Relaxed surfaces of Zr3AsSe (Pnma)

Miller indices refer to the conventional cell with roughly a = 10.6 Å, b = 3.7 Å, c = 10.2 Å. A slab's termination, or an adsorbate's site, needn't be the most stable one. Unless it was free, the lattice is the bulk crystal's, which may come from another functional.

A (013) slab (12 As, 12 Se and 36 Zr atoms), relaxed in RPBE:
60
Lattice="10.6589 0 0 0 15.2178 0 0 0 21.2656" pbc="T T F"
Se 5.469 3.567 7.4
As 8.802 6.197 7.35
Se 10.52 11.176 7.4
As 7.186 13.806 7.35
Zr 5.878 0.892 7.929
Zr 10.11 8.501 7.929
Zr 8.162 3.559 8.143
Zr 7.826 11.167 8.143
Zr 9.133 0.492 8.214
Zr 3.874 5.718 8.165
Zr 6.856 8.101 8.214
Zr 1.455 13.327 8.165
Se 0.186 2.636 8.416
Se 5.143 10.244 8.416
As 3.34 0.08 8.457
Zr 0.498 5.358 8.547
As 1.989 7.689 8.457
Zr 4.832 12.967 8.547
Zr 3.039 2.889 8.579
Zr 2.29 10.498 8.579
As 7.425 1.412 10.042
Se 5.752 6.351 10.003
As 8.563 9.021 10.042
Se 10.236 13.96 10.003
Zr 8.457 6.162 10.175
Zr 7.532 13.77 10.175
Zr 1.281 0.841 10.339
Zr 5.818 3.612 10.323
Zr 4.048 8.45 10.339
Zr 10.17 11.221 10.323
Zr 4.841 0.421 10.943
Zr 9.378 3.192 10.926
Zr 0.488 8.03 10.943
Zr 6.611 10.8 10.926
Zr 3.127 5.48 11.091
Zr 2.202 13.089 11.091
As 3.233 2.62 11.223
As 2.096 10.229 11.223
Se 0.423 5.29 11.263
Se 4.907 12.899 11.263
Zr 7.62 1.144 12.687
Zr 5.827 6.283 12.718
Zr 8.368 8.753 12.687
Zr 10.161 13.892 12.718
Se 10.472 1.397 12.849
As 7.319 3.952 12.809
Se 5.516 9.006 12.849
As 8.67 11.561 12.809
Zr 2.497 0.474 13.123
Zr 1.526 3.54 13.052
Zr 9.204 5.923 13.101
Zr 2.833 8.083 13.123
Zr 3.803 11.149 13.052
Zr 6.784 13.532 13.101
Zr 4.781 3.141 13.336
Zr 0.548 10.75 13.336
Se 5.19 0.466 13.866
As 3.473 5.444 13.915
Se 0.139 8.075 13.866
As 1.857 13.053 13.915

A (013) slab with C added as an adsorbate (12 As, 1 C, 12 Se and 36 Zr atoms), relaxed in RPBE with the first 30 atoms held:
61
Lattice="10.6589 0 0 0 15.2178 0 0 0 21.2656" pbc="T T F"
Se 5.469 3.567 6.15
As 8.802 6.197 6.1
Se 10.52 11.176 6.15
As 7.186 13.806 6.1
Zr 5.878 0.892 6.679
Zr 10.11 8.501 6.679
Zr 8.162 3.559 6.893
Zr 3.874 5.718 6.915
Zr 7.826 11.167 6.893
Zr 1.455 13.327 6.915
Zr 9.133 0.492 6.964
Zr 6.856 8.101 6.964
As 3.34 0.08 7.207
Se 0.186 2.636 7.166
As 1.989 7.689 7.207
Se 5.143 10.244 7.166
Zr 3.039 2.889 7.329
Zr 0.498 5.358 7.297
Zr 2.29 10.498 7.329
Zr 4.832 12.967 7.297
As 7.425 1.412 8.792
Se 5.752 6.351 8.753
As 8.563 9.021 8.792
Se 10.236 13.96 8.753
Zr 8.457 6.162 8.925
Zr 7.532 13.77 8.925
Zr 1.281 0.841 9.089
Zr 5.818 3.612 9.073
Zr 4.048 8.45 9.089
Zr 10.17 11.221 9.073
Zr 4.839 0.405 9.693
Zr 9.366 3.173 9.697
Zr 0.546 8.039 9.662
Zr 6.616 10.805 9.669
Zr 3.136 5.463 9.832
Zr 2.198 13.084 9.838
As 3.238 2.608 9.97
Se 0.449 5.257 9.977
As 2.114 10.236 9.976
Se 4.896 12.883 10.004
C 7.913 6.787 11.138
Zr 7.625 1.028 11.431
Zr 5.845 6.219 11.405
Zr 8.456 8.815 11.433
Zr 10.177 13.878 11.474
Se 10.474 1.37 11.594
As 7.316 3.768 11.634
Se 5.5 9.029 11.596
As 8.679 11.598 11.55
Zr 1.527 3.519 11.807
Zr 3.816 11.152 11.813
Zr 2.477 0.439 11.87
Zr 9.342 5.629 11.935
Zr 2.826 8.052 11.869
Zr 6.74 13.482 11.873
Zr 4.753 3.093 12.103
Zr 0.574 10.729 12.087
Se 5.172 0.423 12.623
Se 0.148 8.018 12.598
As 3.469 5.403 12.682
As 1.853 13.041 12.673

A (013) slab with O added as an adsorbate (12 As, 1 O, 12 Se and 36 Zr atoms), relaxed in RPBE with the first 30 atoms held:
61
Lattice="10.6589 0 0 0 15.2178 0 0 0 21.2656" pbc="T T F"
Se 5.469 3.567 6.15
As 8.802 6.197 6.1
Se 10.52 11.176 6.15
As 7.186 13.806 6.1
Zr 5.878 0.892 6.679
Zr 10.11 8.501 6.679
Zr 8.162 3.559 6.893
Zr 3.874 5.718 6.915
Zr 7.826 11.167 6.893
Zr 1.455 13.327 6.915
Zr 9.133 0.492 6.964
Zr 6.856 8.101 6.964
As 3.34 0.08 7.207
Se 0.186 2.636 7.166
As 1.989 7.689 7.207
Se 5.143 10.244 7.166
Zr 3.039 2.889 7.329
Zr 0.498 5.358 7.297
Zr 2.29 10.498 7.329
Zr 4.832 12.967 7.297
As 7.425 1.412 8.792
Se 5.752 6.351 8.753
As 8.563 9.021 8.792
Se 10.236 13.96 8.753
Zr 8.457 6.162 8.925
Zr 7.532 13.77 8.925
Zr 1.281 0.841 9.089
Zr 5.818 3.612 9.073
Zr 4.048 8.45 9.089
Zr 10.17 11.221 9.073
Zr 4.834 0.428 9.682
Zr 9.363 3.212 9.665
Zr 0.488 8.034 9.692
Zr 6.595 10.798 9.669
Zr 3.126 5.485 9.843
Zr 2.194 13.089 9.836
As 3.226 2.627 9.977
Se 0.421 5.3 10.009
As 2.096 10.239 9.973
Se 4.892 12.903 10.024
Zr 8.353 8.711 11.429
Zr 7.586 1.142 11.49
Se 10.523 1.475 11.527
Zr 5.835 6.28 11.472
As 8.659 11.489 11.498
As 7.319 3.938 11.553
Se 5.497 9.015 11.602
Zr 9.994 13.931 11.558
Zr 1.552 3.6 11.817
Zr 3.758 11.181 11.844
Zr 2.468 0.464 11.861
Zr 9.201 5.917 11.856
Zr 2.829 8.084 11.871
Zr 6.851 13.481 11.86
Zr 4.777 3.136 12.087
Zr 0.529 10.749 12.073
Se 5.114 0.433 12.587
Se 0.134 8.071 12.617
As 3.495 5.458 12.673
As 1.766 13.085 12.662
O 8.343 14.703 12.656

A (013) slab with O added as an adsorbate (12 As, 1 O, 12 Se and 36 Zr atoms), relaxed in RPBE with the first 30 atoms held:
61
Lattice="10.6589 0 0 0 15.2178 0 0 0 21.2656" pbc="T T F"
Se 5.469 3.567 6.15
As 8.802 6.197 6.1
Se 10.52 11.176 6.15
As 7.186 13.806 6.1
Zr 5.878 0.892 6.679
Zr 10.11 8.501 6.679
Zr 8.162 3.559 6.893
Zr 3.874 5.718 6.915
Zr 7.826 11.167 6.893
Zr 1.455 13.327 6.915
Zr 9.133 0.492 6.964
Zr 6.856 8.101 6.964
As 3.34 0.08 7.207
Se 0.186 2.636 7.166
As 1.989 7.689 7.207
Se 5.143 10.244 7.166
Zr 3.039 2.889 7.329
Zr 0.498 5.358 7.297
Zr 2.29 10.498 7.329
Zr 4.832 12.967 7.297
As 7.425 1.412 8.792
Se 5.752 6.351 8.753
As 8.563 9.021 8.792
Se 10.236 13.96 8.753
Zr 8.457 6.162 8.925
Zr 7.532 13.77 8.925
Zr 1.281 0.841 9.089
Zr 5.818 3.612 9.073
Zr 4.048 8.45 9.089
Zr 10.17 11.221 9.073
Zr 6.616 10.815 9.62
Zr 4.842 0.439 9.691
Zr 9.378 3.193 9.67
Zr 0.501 8.064 9.691
Zr 3.121 5.503 9.837
Zr 2.189 13.119 9.849
As 3.226 2.635 9.971
Se 0.417 5.313 10.009
As 2.167 10.267 10.024
Se 4.888 12.902 9.965
Zr 7.585 1.215 11.443
Zr 8.36 8.776 11.43
Zr 5.83 6.302 11.466
As 8.659 11.579 11.539
Zr 10.123 13.924 11.455
Se 10.461 1.418 11.614
As 7.318 3.982 11.559
Se 5.5 9.038 11.555
Zr 1.518 3.562 11.799
Zr 2.497 0.496 11.884
Zr 9.216 5.95 11.857
Zr 2.845 8.117 11.88
Zr 3.991 11.38 12.034
Zr 6.579 13.295 12.007
Zr 4.771 3.179 12.081
Zr 0.543 10.773 12.067
Se 5.192 0.502 12.563
Se 0.139 8.104 12.6
As 3.461 5.482 12.66
As 1.784 13.106 12.663
O 5.369 12.22 13.195
